Relaxed crystal structures

AgAsP2S6 (P21), relaxed in r2SCAN:
{"group": "P2_1", "cell": {"a": 9.589, "b": 7.539, "c": 6.387, "beta": 93.71}, "sites": [["Ag", "2a", 0.5404, 0.631, 0.8241], ["As", "2a", 1.0116, 0.3932, 0.6605], ["P", "2a", 0.8119, 0.5036, 0.1952], ["P", "2a", 0.6712, 0.7202, 0.3099], ["S", "2a", 0.001, 0.6326, 0.1496], ["S", "2a", 0.5033, 0.619, 0.4256], ["S", "2a", 0.7334, 0.3875, 0.9376], ["S", "2a", 0.8104, 0.8128, 0.5497], ["S", "2a", 0.8348, 0.3041, 0.421], ["S", "2a", 0.6506, 0.8847, 0.0623]]}

AgAsH4S4 (C2), relaxed in r2SCAN:
{"group": "I2", "cell": {"a": 6.246, "b": 8.21, "c": 7.251, "beta": 99.4}, "sites": [["Ag", "2a", 0, 0, 0], ["As", "2b", 0.5, 0.3444, 0], ["S", "4c", 0.2763, 0.1654, 0.8183], ["S", "4c", 0.738, 0.8704, 0.7408], ["H", "4c", 0.4346, 0.0554, 0.8024], ["H", "4c", 0.7398, 0.721, 0.8168]]}

AgSiAsS4 (P21), relaxed in r2SCAN:
{"group": "P2_1", "cell": {"a": 6.456, "b": 7.022, "c": 7.3, "beta": 97.26}, "sites": [["Ag", "2a", 0.666, 0.508, 0.1656], ["As", "2a", 0.8026, 0.0613, 0.4443], ["Si", "2a", 0.2445, 0.2183, 0.2943], ["S", "2a", 0.0572, 0.9668, 0.2736], ["S", "2a", 0.0667, 0.4746, 0.2478], ["S", "2a", 0.3761, 0.2777, 0.5778], ["S", "2a", 0.4814, 0.1854, 0.1286]]}

AgSi2AsS6 (C2/c), relaxed in r2SCAN:
{"group": "C2/c", "cell": {"a": 12.208, "b": 11.303, "c": 6.28, "beta": 104.78}, "sites": [["Ag", "4e", 0, 0.2054, 0.25], ["Si", "8f", 0.2048, 0.0834, 0.8025], ["As", "4e", 0, 0.6313, 0.25], ["S", "8f", 0.1195, 0.4118, 0.1487], ["S", "8f", 0.1324, 0.2439, 0.6394], ["S", "8f", 0.1366, 0.0629, 0.0839]]}

AgBAs2S5 (P2), relaxed in r2SCAN:
{"group": "P2", "cell": {"a": 5.617, "b": 4.811, "c": 8.542, "beta": 103.25}, "sites": [["Ag", "1c", 0.5, 0.5, 0], ["B", "1a", 0, -0.0932, 0], ["As", "2e", 0.1417, 0.0402, 0.3353], ["S", "2e", 0.8097, 0.1054, 0.1267], ["S", "2e", 0.2142, 0.6989, 0.1667], ["S", "1b", 0, 0.7412, 0.5]]}

AgAsP2S6 (Pc), relaxed in r2SCAN:
{"group": "Pn", "cell": {"a": 9.843, "b": 7.045, "c": 6.874, "beta": 94.03}, "sites": [["Ag", "2a", 0.77, 0.4006, 0.05], ["As", "2a", 0.2468, 0.0585, 0.8574], ["P", "2a", 0.0657, 0.1233, 0.4492], ["P", "2a", 0.9212, 0.3336, 0.5711], ["S", "2a", 0.2325, 0.2562, 0.3861], ["S", "2a", 0.7489, 0.1637, 0.5993], ["S", "2a", 0.9467, 0.0149, 0.2126], ["S", "2a", -0.0094, 0.4069, 0.8373], ["S", "2a", 0.1007, 0.8879, 0.6387], ["S", "2a", 0.9021, 0.5292, 0.3645]]}
